Relaxed structures from a DFT study of Y in place of Hf paired with a vacancy of O at the 180° domain wall on (010) in polar orthorhombic (Pca21) Hf0.5Zr0.5O2

They can include metastable forms and reference structures, such as a clean host or a free molecule. Learned potentials proposed many of the starting structures, and made any amorphous part.

The defect with the wall at one place (Hf27O111YZr28, charge +1), relaxed in r2SCAN+rVV10:
167
Lattice="5.0629 5.2509 0 -5.0629 5.2509 0 0.001 0.0001 35.2089" pbc="T T T"
O -1.265 1.371 0.238
O -3.813 6.504 0.24
O 1.251 6.505 0.239
O -1.265 6.623 0.237
Hf 0.027 2.803 1.165
Zr -2.505 5.072 1.171
Zr 2.557 5.072 1.171
Hf 0.027 8.054 1.166
O 1.909 3.266 2.113
O -0.614 4.558 2.141
O 1.909 8.517 2.113
O -0.614 9.809 2.141
O -0.601 1.933 2.894
O -3.146 5.893 2.918
O 1.917 5.893 2.918
O -0.601 7.183 2.894
Hf 0.047 0.171 3.86
Hf 0.046 5.422 3.86
Zr -2.485 7.7 3.853
Zr 2.578 7.7 3.853
O -1.216 3.863 4.817
O -3.763 4.002 4.814
O 1.3 4.002 4.814
O -1.216 9.114 4.817
O 1.306 1.378 5.243
O -1.21 6.487 5.24
O 3.853 6.487 5.24
O 1.306 6.629 5.243
Hf 0.046 2.794 6.176
Zr -2.485 5.074 6.182
Zr 2.577 5.074 6.182
Hf 0.046 8.045 6.176
O -3.147 3.269 7.139
O 1.916 3.269 7.139
O -0.603 4.552 7.164
O -0.603 9.803 7.165
O -0.605 1.933 7.916
O -3.145 5.886 7.945
O 1.918 5.886 7.945
O -0.604 7.184 7.916
Hf 0.035 0.175 8.872
Hf 0.036 5.425 8.871
Zr -2.498 7.693 8.864
Zr 2.566 7.693 8.864
O 1.262 3.877 9.817
O -1.254 3.989 9.82
O 3.809 3.989 9.822
O 1.261 9.128 9.818
O 1.29 1.369 10.27
O -1.226 6.497 10.271
O 3.836 6.496 10.272
O 1.289 6.622 10.269
Hf -0.008 2.797 11.173
Zr -2.536 5.069 11.174
Zr 2.523 5.069 11.177
Hf -0.008 8.048 11.171
O -1.882 3.267 12.151
O 0.635 4.549 12.175
O -1.881 8.521 12.153
O 0.646 9.791 12.184
O 0.61 1.929 12.923
O -1.911 5.886 12.945
O 3.15 5.891 12.948
O 0.609 7.18 12.924
Hf -0.046 0.165 13.863
Hf -0.05 5.415 13.868
Zr -2.576 7.695 13.858
Zr 2.476 7.701 13.855
O 1.224 3.852 14.851
O -1.299 4.007 14.862
O 3.776 4.011 14.86
O 1.213 9.098 14.888
O -1.319 1.39 15.262
O -3.865 6.456 15.271
O 1.196 6.468 15.275
O -1.313 6.644 15.262
Hf -0.049 2.774 16.181
Zr -2.572 5.069 16.211
Zr 2.498 5.084 16.186
Hf -0.045 8.028 16.203
O -1.85 3.292 17.232
O 0.692 4.493 17.227
O -1.859 8.566 17.197
O 0.711 9.718 17.347
O 0.613 1.883 17.895
O -1.861 5.929 17.905
O 0.622 7.165 17.944
O 3.148 5.939 17.956
Hf -0.046 5.37 18.844
Zr -2.65 7.713 18.833
Hf -0.117 0.159 18.92
Zr 2.427 7.719 18.91
O 1.167 3.778 19.926
O -1.342 4.047 19.86
O 3.719 3.989 19.892
O -3.881 6.391 20.245
O -1.359 6.636 20.209
O -1.352 1.435 20.287
O 1.158 6.393 20.253
O 1.165 9.079 20.285
Zr -2.459 5.155 21.201
Hf -0.154 7.855 21.245
Hf -0.077 2.778 21.298
Zr 2.464 5.085 21.277
O -1.858 3.439 22.298
O 0.688 4.514 22.296
O -1.593 8.771 22.397
O 0.844 1.774 22.78
O -1.724 6.061 22.866
O 3.124 6.071 22.897
O 0.692 7.295 22.952
Y -0.129 0.152 24.029
Hf -0.016 5.432 24.007
Zr -2.555 7.724 24.033
Zr 2.506 7.742 24.02
O 1.172 3.854 24.919
O -1.309 4.074 24.948
O 1.219 9.079 24.974
O 3.668 3.973 25.066
O 1.219 6.474 25.33
O -1.28 6.643 25.32
O 1.267 1.316 25.388
O -1.322 1.424 25.383
Hf -0.04 2.799 26.358
Zr -2.586 5.1 26.361
Zr 2.46 5.083 26.395
Hf -0.053 8.047 26.364
O -1.886 3.302 27.304
O 0.634 4.543 27.329
O 0.629 9.806 27.318
O -1.875 8.54 27.361
O 0.636 1.918 28.047
O 0.665 7.151 28.023
O -1.863 5.928 28.052
O 3.193 5.924 28.067
Zr 2.503 7.716 29.043
Hf -0.037 0.169 29.055
Hf -0.037 5.425 29.059
Zr -2.572 7.709 29.065
O 1.213 3.862 29.997
O -1.301 4.021 29.995
O 3.763 4.024 30.008
O 1.214 9.108 29.989
O -1.293 1.391 30.409
O -3.843 6.482 30.415
O 1.223 6.492 30.405
O -1.291 6.636 30.41
Hf -0.041 2.799 31.38
Zr -2.572 5.077 31.389
Zr 2.49 5.084 31.387
Hf -0.039 8.052 31.379
O -1.908 3.27 32.317
O 3.154 3.27 32.318
O 0.611 4.561 32.343
O 0.616 9.808 32.344
O 0.628 1.932 33.091
O -1.893 5.896 33.119
O 3.172 5.896 33.119
O 0.63 7.182 33.09
Hf -0.014 0.179 34.075
Hf -0.015 5.43 34.074
Zr -2.545 7.7 34.068
Zr 2.518 7.699 34.069
O -1.237 3.879 34.994
O -3.784 3.997 34.998
O 1.278 3.998 34.997
O -1.237 9.13 34.995

The defect with the wall at one place (Hf27O111YZr28, charge +1), relaxed in r2SCAN+rVV10:
167
Lattice="5.0629 5.2509 0 -5.0629 5.2509 0 0.001 0.0001 35.2089" pbc="T T T"
O -1.228 1.368 0.218
O -3.775 6.495 0.22
O 1.287 6.495 0.219
O -1.228 6.62 0.217
Hf 0.069 2.796 1.121
Zr -2.462 5.068 1.125
Zr 2.598 5.067 1.123
Hf 0.07 8.046 1.119
O -3.12 3.269 2.101
O 1.944 3.266 2.099
O -0.574 4.547 2.123
O -0.585 9.789 2.132
O -0.549 1.927 2.871
O -3.089 5.889 2.896
O 1.972 5.885 2.893
O -0.547 7.178 2.873
Hf 0.107 0.163 3.811
Hf 0.111 5.414 3.816
Zr -2.414 7.699 3.804
Zr 2.638 7.693 3.807
O -1.163 3.85 4.8
O -3.714 4.01 4.808
O 1.36 4.005 4.81
O -1.151 9.095 4.837
O -1.136 1.203 5.219
O -1.134 6.466 5.223
O -3.682 6.639 5.21
O 1.375 6.643 5.21
Hf 0.11 2.772 6.129
Zr -2.436 5.082 6.134
Zr 2.634 5.067 6.16
Hf 0.106 8.026 6.152
O -3.144 3.314 7.147
O 1.91 3.291 7.181
O -0.632 4.49 7.176
O -0.652 9.714 7.296
O -0.552 1.881 7.842
O -3.087 5.938 7.904
O 1.921 5.928 7.853
O -0.562 7.162 7.892
Zr -2.352 2.46 8.781
Hf 0.108 5.368 8.792
Hf -4.883 5.408 8.867
Zr -2.365 7.718 8.859
O -3.658 3.988 9.841
O 1.403 4.047 9.81
O -1.106 3.774 9.875
O -1.096 6.389 10.201
O 3.944 6.387 10.192
O 1.421 6.635 10.157
O -3.649 6.685 10.235
O -1.104 9.074 10.235
Hf 0.138 2.776 11.247
Zr -2.404 5.084 11.225
Zr 2.521 5.154 11.15
Hf 0.215 7.852 11.195
O 1.918 3.439 12.248
O -0.63 4.511 12.246
O 1.651 8.772 12.347
O -0.786 1.77 12.727
O -3.067 6.072 12.844
O 1.78 6.061 12.812
O -0.635 7.292 12.9
Y -4.874 5.401 13.978
Hf 0.076 5.43 13.956
Zr -2.445 7.74 13.969
Zr 2.615 7.723 13.981
O -1.111 3.851 14.868
O 1.37 4.073 14.897
O -1.158 9.077 14.924
O -3.607 3.972 15.015
O -1.206 1.314 15.336
O -1.159 6.471 15.279
O 1.34 6.642 15.268
O -3.68 6.673 15.332
Hf 0.101 2.798 16.307
Zr -2.4 5.082 16.345
Zr 2.647 5.099 16.309
Hf 0.114 8.046 16.313
O -3.127 3.287 17.31
O 1.946 3.3 17.253
O -0.574 4.541 17.279
O -0.568 9.805 17.268
O -0.576 1.916 17.996
O -3.133 5.923 18.016
O 1.923 5.927 18.001
O -0.604 7.149 17.972
Hf 0.098 0.168 19.004
Hf 0.098 5.423 19.008
Zr -2.442 7.715 18.992
Zr 2.633 7.708 19.014
O -1.151 3.861 19.946
O 1.362 4.02 19.944
O -1.153 9.107 19.938
O -3.702 4.022 19.957
O -1.159 1.23 20.364
O -1.162 6.491 20.354
O -3.709 6.641 20.358
O 1.352 6.635 20.359
Hf 0.103 2.798 21.329
Zr -2.428 5.083 21.337
Zr 2.633 5.076 21.338
Hf 0.1 8.051 21.328
O -3.093 3.269 22.267
O 1.969 3.269 22.266
O -0.549 4.56 22.291
O -0.554 9.807 22.293
O -0.566 1.931 23.04
O -0.568 7.181 23.039
O -3.11 5.895 23.068
O 1.955 5.895 23.067
Hf 0.076 0.177 24.024
Hf 0.077 5.429 24.023
Zr -2.456 7.698 24.018
Zr 2.607 7.699 24.017
O 1.299 3.878 24.943
O -1.216 3.997 24.946
O 3.846 3.996 24.947
O 1.299 9.129 24.943
O -1.189 1.252 25.397
O -1.19 6.504 25.397
O -3.737 6.621 25.395
O 1.326 6.622 25.395
Hf 0.034 2.803 26.323
Zr -2.496 5.071 26.329
Zr 2.567 5.071 26.329
Hf 0.034 8.053 26.323
O -1.847 3.265 27.27
O -4.388 4.557 27.299
O 0.675 4.558 27.299
O -1.847 8.516 27.271
O 0.663 1.932 28.051
O -1.855 5.892 28.076
O 3.207 5.892 28.076
O 0.663 7.183 28.051
Hf 0.015 0.17 29.018
Hf 0.015 5.421 29.018
Zr -2.516 7.698 29.011
Zr 2.547 7.698 29.01
O 1.278 3.862 29.974
O -1.238 4.001 29.972
O 3.824 4.001 29.972
O 1.278 9.113 29.974
O -1.244 1.377 30.401
O -3.791 6.486 30.398
O 1.272 6.486 30.398
O -1.244 6.628 30.401
Hf 0.016 2.793 31.334
Zr -2.516 5.073 31.339
Zr 2.547 5.073 31.34
Hf 0.016 8.044 31.334
O -1.854 3.268 32.296
O 0.664 4.551 32.321
O -1.854 8.519 32.296
O 0.665 9.802 32.322
O 0.667 1.932 33.074
O -1.856 5.885 33.102
O 3.208 5.885 33.102
O 0.667 7.183 33.074
Hf 0.027 0.173 34.029
Hf 0.026 5.424 34.029
Zr -2.503 7.691 34.021
Zr 2.56 7.691 34.021
O -1.199 3.876 34.974
O -3.747 3.988 34.98
O 1.316 3.987 34.977
O -1.198 9.127 34.976

The defect with the wall at one place (Hf27O111YZr28, charge +1), relaxed in r2SCAN+rVV10:
167
Lattice="5.0629 5.2509 0 -5.0629 5.2509 0 0.001 0.0001 35.2089" pbc="T T T"
O -1.277 1.372 0.229
O -3.824 6.501 0.231
O 1.239 6.501 0.231
O -1.277 6.623 0.229
Hf 0.017 2.801 1.145
Zr -2.515 5.071 1.149
Zr 2.548 5.071 1.148
Hf 0.017 8.052 1.145
O 1.897 3.267 2.105
O -0.625 4.554 2.134
O 1.897 8.517 2.105
O -0.625 9.805 2.133
O -0.606 1.933 2.886
O -3.15 5.89 2.91
O 1.913 5.89 2.911
O -0.606 7.184 2.885
Hf 0.041 0.17 3.84
Hf 0.042 5.42 3.839
Zr -2.491 7.697 3.83
Zr 2.573 7.697 3.831
O -1.225 3.861 4.811
O -3.771 3.999 4.807
O 1.291 4 4.807
O -1.225 9.113 4.808
O 1.305 1.377 5.235
O -1.212 6.483 5.231
O 3.851 6.484 5.233
O 1.305 6.629 5.236
Hf 0.042 2.791 6.158
Zr -2.49 5.074 6.159
Zr 2.571 5.073 6.162
Hf 0.038 8.043 6.154
O 1.912 3.269 7.132
O 1.902 8.526 7.139
O -0.611 4.547 7.158
O -0.61 9.799 7.154
O -0.609 1.934 7.909
O -3.146 5.883 7.936
O 1.917 5.885 7.94
O -0.604 7.183 7.906
Hf 0.038 0.172 8.846
Zr -2.495 7.688 8.847
Zr 2.559 7.694 8.845
Hf 0.034 5.423 8.852
O 1.264 3.876 9.803
O -1.257 3.984 9.817
O 3.816 3.988 9.814
O 1.253 9.13 9.835
O 1.29 1.361 10.262
O -1.221 6.493 10.259
O 3.839 6.491 10.258
O 1.29 6.622 10.268
Hf -0.016 2.781 11.144
Zr 2.53 5.071 11.147
Zr -2.535 5.061 11.17
Hf -0.009 8.043 11.166
O -1.874 8.537 12.133
O -1.867 3.267 12.167
O 0.676 4.521 12.162
O 0.692 9.744 12.277
O 0.594 1.906 12.889
O -1.882 5.906 12.899
O 3.134 5.917 12.942
O 0.605 7.188 12.934
Hf -0.034 5.375 13.809
Zr -2.634 7.704 13.8
Hf -0.102 0.162 13.888
Zr 2.443 7.706 13.873
O -1.324 4.032 14.813
O 3.734 3.978 14.845
O 1.184 3.788 14.879
O -3.863 6.399 15.221
O 1.176 6.4 15.22
O -1.337 6.626 15.181
O 1.176 9.09 15.229
O -1.335 1.421 15.258
Zr -2.441 5.143 16.16
Zr 2.475 5.08 16.237
Hf -0.138 7.861 16.197
Hf -0.062 2.779 16.254
O -1.857 3.424 17.25
O 0.681 4.524 17.245
O -1.597 8.757 17.346
O 0.832 1.79 17.756
O -1.743 6.043 17.84
O 3.114 6.056 17.869
O 0.686 7.3 17.915
Y -0.123 0.154 18.993
Hf -0.015 5.43 18.967
Zr -2.552 7.721 18.995
Zr 2.508 7.739 18.981
O 1.175 3.856 19.877
O -1.306 4.07 19.907
O 1.224 9.078 19.936
O 3.672 3.971 20.024
O -1.32 1.423 20.346
O 1.222 6.473 20.289
O -1.276 6.64 20.283
O 1.27 1.316 20.352
Hf -0.038 2.799 21.318
Zr -2.582 5.099 21.321
Hf -0.05 8.046 21.324
Zr 2.462 5.083 21.355
O -1.881 3.303 22.267
O 0.638 4.541 22.291
O -1.872 8.541 22.322
O 0.633 9.805 22.281
O 0.637 1.917 23.007
O -1.862 5.929 23.011
O 3.194 5.924 23.026
O 0.667 7.149 22.981
Hf -0.039 0.168 24.015
Hf -0.039 5.423 24.019
Zr -2.575 7.711 24.024
Zr 2.501 7.717 24.003
O 1.208 3.858 24.964
O -1.305 4.026 24.962
O 3.759 4.029 24.975
O 1.21 9.104 24.955
O -1.296 1.398 25.366
O -3.846 6.476 25.372
O 1.221 6.485 25.362
O -1.293 6.643 25.366
Hf -0.042 2.795 26.345
Hf -0.039 8.049 26.343
Zr -2.573 5.081 26.353
Zr 2.489 5.088 26.352
O -1.884 3.286 27.301
O 0.637 4.543 27.328
O -1.884 8.537 27.303
O 0.641 9.79 27.33
O 0.643 1.913 28.034
O 0.645 7.162 28.033
O -1.876 5.916 28.06
O 3.189 5.916 28.061
Hf -0.034 0.169 29.038
Hf -0.035 5.42 29.038
Zr -2.567 7.708 29.03
Zr 2.496 7.707 29.032
O 1.219 3.858 29.989
O -1.297 4.014 29.986
O 3.766 4.014 29.987
O 1.219 9.108 29.99
O -1.296 1.385 30.404
O -3.843 6.486 30.402
O 1.22 6.486 30.402
O -1.296 6.636 30.404
Hf -0.04 2.797 31.358
Zr -2.572 5.078 31.365
Zr 2.491 5.078 31.365
Hf -0.04 8.048 31.359
O -1.908 3.271 32.309
O 3.154 3.271 32.309
O 0.611 4.557 32.334
O 0.611 9.808 32.334
O 0.62 1.933 33.083
O -1.902 5.893 33.111
O 3.161 5.893 33.111
O 0.62 7.184 33.083
Zr -2.554 7.697 34.046
Zr 2.509 7.697 34.046
Hf -0.024 0.177 34.053
Hf -0.024 5.428 34.053
O -1.249 3.88 34.986
O -3.796 3.994 34.989
O 1.267 3.994 34.989
O -1.249 9.13 34.986

The defect with the wall at one place (Hf27O111YZr28, charge +1), relaxed in r2SCAN+rVV10:
167
Lattice="5.0629 5.2509 0 -5.0629 5.2509 0 0.001 0.0001 35.2089" pbc="T T T"
O -1.283 1.368 0.229
O -3.829 6.497 0.23
O 1.234 6.497 0.23
O -1.283 6.619 0.229
Hf 0.011 2.796 1.144
Zr -2.521 5.066 1.147
Zr 2.542 5.066 1.147
Hf 0.012 8.047 1.144
O 1.889 3.262 2.107
O -0.635 4.545 2.136
O 1.889 8.512 2.107
O -0.634 9.797 2.135
O -0.612 1.925 2.884
O -3.158 5.883 2.909
O 1.905 5.883 2.909
O -0.612 7.176 2.884
Hf 0.037 0.16 3.838
Hf 0.038 5.411 3.838
Zr -2.495 7.69 3.828
Zr 2.568 7.689 3.828
O -1.23 3.846 4.817
O -3.777 3.994 4.813
O 1.285 3.995 4.813
O -1.231 9.099 4.814
O 1.3 1.373 5.231
O -1.217 6.466 5.228
O 3.846 6.466 5.229
O 1.3 6.626 5.233
Hf 0.032 2.775 6.16
Zr -2.499 5.065 6.16
Zr 2.562 5.066 6.164
Hf 0.029 8.027 6.157
O 1.876 3.271 7.151
O -0.65 4.513 7.187
O 1.864 8.529 7.162
O -0.65 9.766 7.183
O -0.629 1.896 7.89
O -3.172 5.886 7.916
O 1.888 5.886 7.92
O -0.629 7.15 7.888
Zr -2.485 7.683 8.839
Zr 2.572 7.684 8.841
Hf 0.052 0.143 8.851
Hf 0.041 5.399 8.856
O -1.232 3.827 9.847
O 1.288 3.985 9.833
O -1.22 9.084 9.844
O -3.762 3.995 9.873
O 3.865 6.454 10.249
O 1.318 1.367 10.257
O -1.207 6.455 10.25
O 1.318 6.631 10.268
Hf 0.038 2.759 11.164
Zr -2.489 5.07 11.194
Zr 2.585 5.057 11.167
Hf 0.037 8.031 11.192
O 1.872 3.26 12.157
O -0.618 4.508 12.166
O -0.632 9.777 12.211
O 1.84 8.548 12.283
O -0.625 1.896 12.943
O 1.938 5.87 12.935
O -0.628 7.139 12.901
O -3.168 5.85 12.976
Hf 0.09 5.385 13.813
Zr -2.516 7.702 13.845
Hf 0.044 0.144 13.919
Zr 2.618 7.667 13.892
O 1.25 3.873 14.848
O 3.789 3.933 14.825
O -1.269 3.981 14.793
O -1.172 6.465 15.217
O 1.318 6.635 15.225
O 3.882 6.466 15.323
O -3.715 6.64 15.283
O 1.167 9.257 15.286
Hf 0.011 2.8 16.237
Zr -2.372 5.124 16.182
Zr 2.514 5.079 16.238
Hf -0.093 7.892 16.179
O -1.858 3.367 17.212
O 0.622 4.605 17.18
O -1.67 8.706 17.292
O 0.762 1.876 17.832
O -1.832 5.996 17.913
O 3.042 6.005 17.933
O 0.631 7.351 17.943
Y -0.107 0.18 19.01
Hf -0.013 5.447 18.972
Zr -2.553 7.73 19.011
Zr 2.51 7.746 18.98
O 1.183 3.887 19.868
O -1.294 4.068 19.901
O 1.239 9.098 19.942
O 3.686 3.974 20.012
O 1.225 6.496 20.295
O -1.267 6.641 20.301
O 1.277 1.338 20.378
O -1.315 1.433 20.358
Hf -0.032 2.817 21.32
Zr -2.57 5.106 21.322
Zr 2.471 5.096 21.348
Hf -0.041 8.059 21.324
O -1.878 3.315 22.269
O 0.64 4.56 22.286
O -1.875 8.552 22.315
O 0.633 9.82 22.28
O 0.629 1.935 23.016
O -1.866 5.937 23.018
O 3.19 5.932 23.029
O 0.664 7.164 22.988
Hf -0.038 0.179 24.014
Hf -0.038 5.434 24.02
Zr -2.573 7.721 24.022
Zr 2.503 7.726 24.005
O 1.211 3.869 24.963
O -1.302 4.034 24.963
O 3.761 4.036 24.974
O 1.213 9.113 24.956
O -1.295 1.405 25.368
O -3.843 6.485 25.373
O 1.223 6.494 25.363
O -1.291 6.652 25.367
Hf -0.039 2.802 26.344
Hf -0.037 8.056 26.343
Zr -2.571 5.088 26.351
Zr 2.491 5.094 26.351
O -1.883 3.292 27.301
O 0.639 4.548 27.329
O -1.883 8.543 27.302
O 0.642 9.797 27.33
O 0.642 1.918 28.035
O 0.644 7.168 28.033
O -1.876 5.921 28.06
O 3.188 5.921 28.061
Hf -0.036 0.173 29.038
Hf -0.036 5.424 29.037
Zr -2.568 7.712 29.029
Zr 2.495 7.711 29.03
O 1.218 3.86 29.989
O -1.298 4.016 29.987
O 3.765 4.017 29.987
O 1.218 9.111 29.99
O -1.298 1.387 30.404
O -3.845 6.488 30.402
O 1.219 6.488 30.402
O -1.299 6.639 30.404
Hf -0.042 2.798 31.358
Zr -2.574 5.079 31.363
Zr 2.489 5.079 31.363
Hf -0.042 8.049 31.358
O -1.911 3.271 32.309
O 3.152 3.271 32.309
O 0.609 4.556 32.335
O 0.609 9.807 32.335
O 0.616 1.931 33.083
O -1.905 5.891 33.111
O 3.157 5.891 33.111
O 0.616 7.182 33.083
Zr -2.558 7.695 34.044
Zr 2.505 7.695 34.044
Hf -0.028 0.175 34.052
Hf -0.028 5.426 34.052
O -1.253 3.876 34.986
O -3.801 3.99 34.99
O 1.261 3.99 34.99
O -1.253 9.127 34.986

The defect with the wall at one place (Hf27O111YZr28, charge +1), relaxed in r2SCAN+rVV10:
167
Lattice="5.0629 5.2509 0 -5.0629 5.2509 0 0.001 0.0001 35.2089" pbc="T T T"
O -1.221 1.374 0.226
O -3.768 6.504 0.228
O 1.295 6.504 0.228
O -1.221 6.625 0.226
Hf 0.073 2.802 1.142
Zr -2.459 5.073 1.145
Zr 2.604 5.073 1.145
Hf 0.073 8.053 1.142
O -3.113 3.269 2.105
O 1.95 3.269 2.104
O -0.573 4.553 2.133
O -0.573 9.804 2.133
O -0.552 1.932 2.881
O -3.096 5.89 2.906
O 1.967 5.89 2.905
O -0.552 7.182 2.881
Hf 0.1 0.168 3.836
Hf 0.099 5.419 3.835
Zr -2.433 7.698 3.826
Zr 2.63 7.698 3.826
O -1.169 3.855 4.812
O -3.715 4.004 4.813
O 1.347 4.003 4.81
O -1.168 9.106 4.814
O -1.155 1.222 5.226
O -1.155 6.475 5.225
O -3.701 6.635 5.228
O 1.361 6.636 5.227
Hf 0.091 2.785 6.157
Zr -2.437 5.075 6.162
Zr 2.622 5.075 6.159
Hf 0.092 8.035 6.156
O -3.137 3.288 7.16
O 1.928 3.285 7.158
O -0.588 4.525 7.18
O -0.6 9.768 7.189
O -0.574 1.908 7.885
O -3.113 5.903 7.911
O 1.949 5.899 7.908
O -0.572 7.159 7.887
Hf 0.106 0.157 8.846
Zr -2.415 7.701 8.838
Zr 2.637 7.695 8.841
Hf 0.11 5.407 8.851
O -1.163 3.841 9.842
O -3.715 4.013 9.85
O 1.359 4.008 9.852
O -1.151 9.088 9.877
O -3.68 6.64 10.243
O 1.377 6.644 10.243
O -1.134 1.196 10.253
O -1.133 6.459 10.256
Hf 0.109 2.766 11.169
Zr -2.436 5.08 11.173
Zr 2.634 5.064 11.198
Hf 0.106 8.023 11.189
O -3.143 3.308 12.183
O 1.913 3.283 12.213
O -0.63 4.489 12.21
O -0.651 9.713 12.331
O -0.559 1.878 12.886
O -3.097 5.931 12.945
O 1.915 5.922 12.893
O -0.57 7.159 12.927
Hf 0.096 5.367 13.83
Zr 2.697 7.704 13.821
Hf -4.9 5.403 13.913
Zr -2.379 7.707 13.893
O 1.39 4.031 14.83
O -1.121 3.78 14.9
O -3.671 3.976 14.871
O -1.108 6.4 15.241
O 3.929 6.392 15.247
O 1.404 6.622 15.201
O -3.66 6.665 15.281
O -1.108 9.084 15.256
Zr 2.503 5.131 16.182
Hf 0.206 7.857 16.224
Hf 0.127 2.776 16.274
Zr -2.405 5.074 16.256
O 1.935 3.401 17.245
O -0.591 4.535 17.243
O 1.688 8.741 17.353
O -0.753 1.801 17.793
O -3.028 6.033 17.914
O 1.803 6.022 17.872
O -0.608 7.319 17.963
Y -4.884 5.41 19.02
Hf 0.031 5.438 18.991
Zr -2.47 7.744 19.002
Zr 2.58 7.682 19.018
O 1.256 3.913 19.881
O -1.235 4.006 19.887
O 3.801 3.984 19.905
O 1.354 9.044 20.039
O -1.197 6.513 20.336
O 1.3 6.573 20.311
O -1.235 1.337 20.377
O 1.356 1.407 20.386
Hf 0.03 2.82 21.319
Zr -2.488 5.07 21.347
Zr 2.567 5.092 21.32
Hf 0.018 8.041 21.331
O -1.809 3.307 22.284
O -4.399 4.578 22.278
O 0.689 4.577 22.271
O -1.843 8.537 22.251
O 0.679 1.943 23.023
O -1.824 5.929 23.045
O 3.223 5.918 23.043
O 0.702 7.181 23.008
Hf 0.02 0.184 24.015
Hf 0.027 5.429 24.019
Zr -2.513 7.721 24.013
Zr 2.562 7.716 24.019
O 1.274 3.871 24.959
O -1.238 4.029 24.964
O 3.821 4.026 24.956
O 1.276 9.119 24.954
O -1.231 1.399 25.376
O -3.777 6.496 25.37
O 1.285 6.494 25.368
O -1.229 6.652 25.37
Hf 0.024 2.806 26.344
Zr -2.509 5.093 26.348
Zr 2.555 5.09 26.349
Hf 0.024 8.057 26.34
O -1.823 3.294 27.299
O -4.365 4.553 27.323
O 0.7 4.552 27.326
O -1.823 8.545 27.297
O 0.702 1.922 28.035
O 0.702 7.173 28.033
O -1.818 5.923 28.06
O 3.245 5.922 28.061
Hf 0.025 0.176 29.035
Hf 0.025 5.428 29.035
Zr -2.506 7.714 29.028
Zr 2.556 7.714 29.028
O 1.279 3.865 29.987
O -1.237 4.02 29.984
O 3.826 4.019 29.984
O 1.279 9.116 29.986
O -1.237 1.391 30.402
O -3.783 6.492 30.4
O 1.28 6.493 30.4
O -1.237 6.642 30.402
Hf 0.019 2.803 31.355
Zr -2.512 5.083 31.361
Zr 2.551 5.083 31.361
Hf 0.019 8.054 31.356
O -1.85 3.276 32.306
O -4.393 4.562 32.331
O 0.67 4.562 32.331
O -1.85 8.527 32.306
O 0.677 1.937 33.08
O -1.845 5.896 33.108
O 3.218 5.896 33.109
O 0.677 7.188 33.081
Hf 0.033 0.18 34.05
Zr -2.497 7.7 34.042
Zr 2.566 7.7 34.042
Hf 0.034 5.431 34.05
O -1.192 3.882 34.983
O -3.739 3.996 34.987
O 1.323 3.996 34.987
O -1.192 9.133 34.983
